Relaxed crystal structures

CaBi4O9 (P-3), relaxed in r2SCAN+rVV10:
{"group": "P-3", "cell": {"a": 5.793, "c": 14.906}, "sites": [["Bi", "2d", "1/3", "2/3", 0.0275], ["Bi", "2c", 0, 0, 0.1398], ["Ca", "2d", "2/3", "1/3", 0.2062], ["Bi", "2c", 0, 0, 0.3617], ["Bi", "2d", "1/3", "2/3", 0.3492], ["O", "6g", 0.3742, 0.0806, 0.0799], ["O", "6g", 0.2787, 0.3235, 0.2657], ["O", "6g", 0.3047, -0.0346, 0.4195]]}

Bi2ZnV2O9 (Cmc21), relaxed in r2SCAN+rVV10:
{"group": "Cmc2_1", "cell": {"a": 26.652, "b": 5.175, "c": 5.129}, "sites": [["Zn", "4a", 0, 0.6902, 0.946], ["O", "4a", 0, 0.6793, 0.5581], ["O", "8b", 0.0653, 0.8185, 0.0527], ["Bi", "8b", 0.0869, 0.7748, 0.4732], ["V", "8b", 0.1744, 0.7441, -0.0063], ["O", "8b", 0.1511, 0.9991, 0.2595], ["O", "8b", 0.1551, 0.4953, 0.7563], ["O", "8b", 0.2326, 0.7576, -0.0097]]}

Bi2BeV2O9 (Cmc21), relaxed in r2SCAN+rVV10:
{"group": "Cmc2_1", "cell": {"a": 25.935, "b": 5.151, "c": 5.07}, "sites": [["Be", "4a", 0, 0.6725, 0.922], ["O", "4a", 0, 0.6018, 0.5998], ["O", "8b", 0.0536, 0.8249, 0.9969], ["Bi", "8b", 0.0797, 0.773, 0.4236], ["V", "8b", 0.1708, 0.746, -0.0626], ["O", "8b", 0.1452, 1.0042, 0.1943], ["O", "8b", 0.1512, 0.4925, 0.6996], ["O", "8b", 0.2306, 0.7663, -0.0655]]}

Bi2BeTaVO9 (Cm), relaxed in r2SCAN+rVV10:
{"group": "Cm", "cell": {"a": 5.147, "b": 24.553, "c": 5.131, "beta": 90.01}, "sites": [["Be", "2a", 0.665, 0, 0.918], ["Be", "2a", 0.3191, 0, 0.4153], ["O", "2a", 0.5947, 0, 0.5961], ["O", "2a", 0.3954, 0, 0.0992], ["O", "4b", 0.8171, 0.0569, 0.9908], ["O", "4b", 0.1654, 0.0561, 0.4904], ["Bi", "4b", 0.768, 0.0829, 0.4139], ["Bi", "4b", 0.2207, 0.0842, 0.9142], ["V", "4b", 0.7306, 0.1777, 0.9343], ["Ta", "4b", 0.2383, 0.1931, 0.4346], ["O", "4b", 1.0019, 0.1531, 0.1799], ["O", "4b", 0.9899, 0.1533, 0.691], ["O", "4b", 0.4846, 0.1583, 0.6909], ["O", "4b", 0.4973, 0.1579, 0.1863], ["O", "4b", 0.7379, 0.2419, 0.9341], ["O", "4b", 0.4755, 0.2526, 0.4341]]}

Bi2GaTiVO9 (Cm), relaxed in r2SCAN+rVV10:
{"group": "Cm", "cell": {"a": 5.196, "b": 25.244, "c": 5.223, "beta": 90.32}, "sites": [["Ga", "2a", 0.688, 0, 0.936], ["Ga", "2a", 0.3124, 0, 0.4348], ["O", "2a", 0.6398, 0, 0.5832], ["O", "2a", 0.3618, 0, 0.0833], ["O", "4b", 0.8258, 0.0647, 0.0225], ["O", "4b", 0.1727, 0.0643, 0.5213], ["Bi", "4b", 0.783, 0.099, 0.4428], ["Bi", "4b", 0.2275, 0.0992, 0.9446], ["V", "4b", 0.7374, 0.1818, 0.9603], ["Ti", "4b", 0.2763, 0.2002, 0.4595], ["O", "4b", 1.0054, 0.1565, 0.2067], ["O", "4b", 0.9922, 0.1564, 0.723], ["O", "4b", 0.4935, 0.1621, 0.7181], ["O", "4b", 0.5078, 0.1617, 0.2099], ["O", "4b", 0.7475, 0.2441, 0.96], ["O", "4b", 0.4876, 0.2533, 0.4605]]}

Bi2Ti3O9 (Ima2), relaxed in r2SCAN+rVV10:
{"group": "Ima2", "cell": {"a": 23.797, "b": 5.399, "c": 5.459}, "sites": [["Ti", "4a", 0, 0, 0.01], ["Ti", "8c", 0.1756, -0.0041, 0.0075], ["Bi", "8c", 0.0911, 0.4992, 0.0529], ["O", "8c", 0.0119, 0.2559, 0.2253], ["O", "8c", 0.0811, -0.0638, -0.0379], ["O", "8c", 0.1516, 0.2307, 0.2535], ["O", "8c", 0.1677, -0.2855, 0.2023], ["O", "4b", 0.25, 0.0491, 0.0078]]}

Bi2ZnTiMoO9 (C2), relaxed in r2SCAN+rVV10:
{"group": "I2", "cell": {"a": 5.432, "b": 5.486, "c": 24.14, "beta": 89.97}, "sites": [["Ti", "2a", 0, 0.01, 0], ["Ti", "2b", 0.5, 0.5114, 0], ["Mo", "4c", -0.002, -0.0046, 0.1781], ["Zn", "4c", 0.501, 0.5107, 0.1714], ["Bi", "4c", 0.493, 0.0537, 0.0886], ["Bi", "4c", 0.0031, 0.5549, 0.0903], ["O", "4c", 0.2547, 0.2252, 0.0138], ["O", "4c", 0.2472, 0.7264, 0.0138], ["O", "4c", -0.0773, -0.0443, 0.0781], ["O", "4c", 0.5741, 0.4597, 0.0795], ["O", "4c", 0.219, 0.2394, 0.1496], ["O", "4c", 0.2662, 0.7732, 0.147], ["O", "4c", -0.2754, 0.1824, 0.1686], ["O", "4c", 0.819, 0.7016, 0.169], ["O", "4c", 0.0609, 0.0046, 0.248]]}

Bi2ZnTiMoO9 (Cm), relaxed in r2SCAN+rVV10:
{"group": "Cm", "cell": {"a": 5.215, "b": 25.392, "c": 5.226, "beta": 90.24}, "sites": [["Zn", "2a", 0.69, 0, 0.94], ["Zn", "2a", 0.3143, 0, 0.4382], ["O", "2a", 0.6782, 0, 0.5586], ["O", "2a", 0.3287, 0, 0.0605], ["O", "4b", 0.8245, 0.0681, 0.0508], ["O", "4b", 0.1744, 0.066, 0.5571], ["Bi", "4b", 0.7839, 0.0898, 0.4658], ["Bi", "4b", 0.2264, 0.0909, 0.9641], ["Mo", "4b", 0.7276, 0.1826, 0.9961], ["Ti", "4b", 0.2084, 0.1989, 0.4979], ["O", "4b", 1.0096, 0.1569, 0.2453], ["O", "4b", 1.0007, 0.1571, 0.759], ["O", "4b", 0.4975, 0.1624, 0.7492], ["O", "4b", 0.5109, 0.162, 0.2494], ["O", "4b", 0.7296, 0.249, 0.9977], ["O", "4b", 0.4737, 0.2528, 0.4987]]}

Bi2GaZrVO9 (Cm), relaxed in r2SCAN+rVV10:
{"group": "Cm", "cell": {"a": 5.348, "b": 25.625, "c": 5.309, "beta": 89.92}, "sites": [["Ga", "2a", 0.688, 0, 0.936], ["Ga", "2a", 0.3164, 0, 0.4363], ["O", "2a", 0.6295, 0, 0.5914], ["O", "2a", 0.3754, 0, 0.092], ["O", "4b", 0.8382, 0.0616, 0.025], ["O", "4b", 0.1694, 0.0625, 0.5211], ["Bi", "4b", 0.7868, 0.0963, 0.4313], ["Bi", "4b", 0.2226, 0.0956, 0.9344], ["V", "4b", 0.7335, 0.1771, 0.9527], ["Zr", "4b", 0.2559, 0.1966, 0.4549], ["O", "4b", 1.0049, 0.1521, 0.1942], ["O", "4b", 0.9925, 0.1521, 0.7206], ["O", "4b", 0.5048, 0.1566, 0.7194], ["O", "4b", 0.5207, 0.156, 0.2008], ["O", "4b", 0.74, 0.2388, 0.9522], ["O", "4b", 0.4788, 0.2547, 0.4535]]}

Bi2GaZrVO9 (P1), relaxed in r2SCAN+rVV10:
{"group": "P1", "cell": {"a": 5.285, "b": 5.313, "c": 13.12, "alpha": 86.32, "beta": 78.17, "gamma": 89.81}, "sites": [["Ga", "1a", 0.688, 0.936, 0], ["Ga", "1a", 0.3141, 0.4374, -0.001], ["Bi", "1a", 0.6856, 0.4047, 0.1953], ["Bi", "1a", 0.8819, 0.4589, -0.1949], ["Bi", "1a", 0.1256, 0.904, 0.191], ["Bi", "1a", 0.3187, 0.9633, -0.1922], ["V", "1a", 0.5524, 0.9026, 0.3558], ["V", "1a", 0.9085, 1.0014, -0.3587], ["Zr", "1a", 0.0384, 0.394, 0.4041], ["Zr", "1a", 0.441, 0.5141, -0.4048], ["O", "1a", 0.63, 0.5924, -0.0008], ["O", "1a", 0.3733, 0.0935, -0.0022], ["O", "1a", 0.7709, 0.0026, 0.1247], ["O", "1a", 0.9049, 0.0486, -0.1224], ["O", "1a", 0.1038, 0.5048, 0.1242], ["O", "1a", 0.2283, 0.5418, -0.1257], ["O", "1a", 0.8481, 0.1425, 0.3029], ["O", "1a", 0.1654, 0.2442, -0.3044], ["O", "1a", 0.8439, 0.671, 0.3043], ["O", "1a", 0.1353, 0.7734, -0.3028], ["O", "1a", 0.35, 0.6755, 0.3155], ["O", "1a", 0.6635, 0.7611, -0.327], ["O", "1a", 0.3561, 0.1603, 0.3223], ["O", "1a", 0.6847, 0.2426, -0.3154], ["O", "1a", 0.5113, 0.8707, 0.4809], ["O", "1a", 0.9989, 0.0364, -0.4842], ["O", "1a", 0.1493, 0.519, 0.5207], ["O", "1a", 0.6712, 0.3891, -0.5209]]}

Ca3Bi4Cr2O19 (R-3), relaxed in r2SCAN+rVV10:
{"group": "R-3", "cell": {"a": 5.52, "c": 51.49}, "sites": [["Ca", "3a", 0, 0, 0], ["Ca", "6c", 0, 0, 0.0961], ["Bi", "6c", "1/3", "2/3", 0.0481], ["Bi", "6c", "2/3", "1/3", 0.0481], ["Cr", "6c", "1/3", "2/3", 0.133], ["O", "18f", 0.3588, -0.0002, 0.0259], ["O", "18f", 0.3631, 0.3628, 0.0704], ["O", "18f", 0.081, 0.3734, 0.1226], ["O", "3b", 0, 0, 0.5]]}
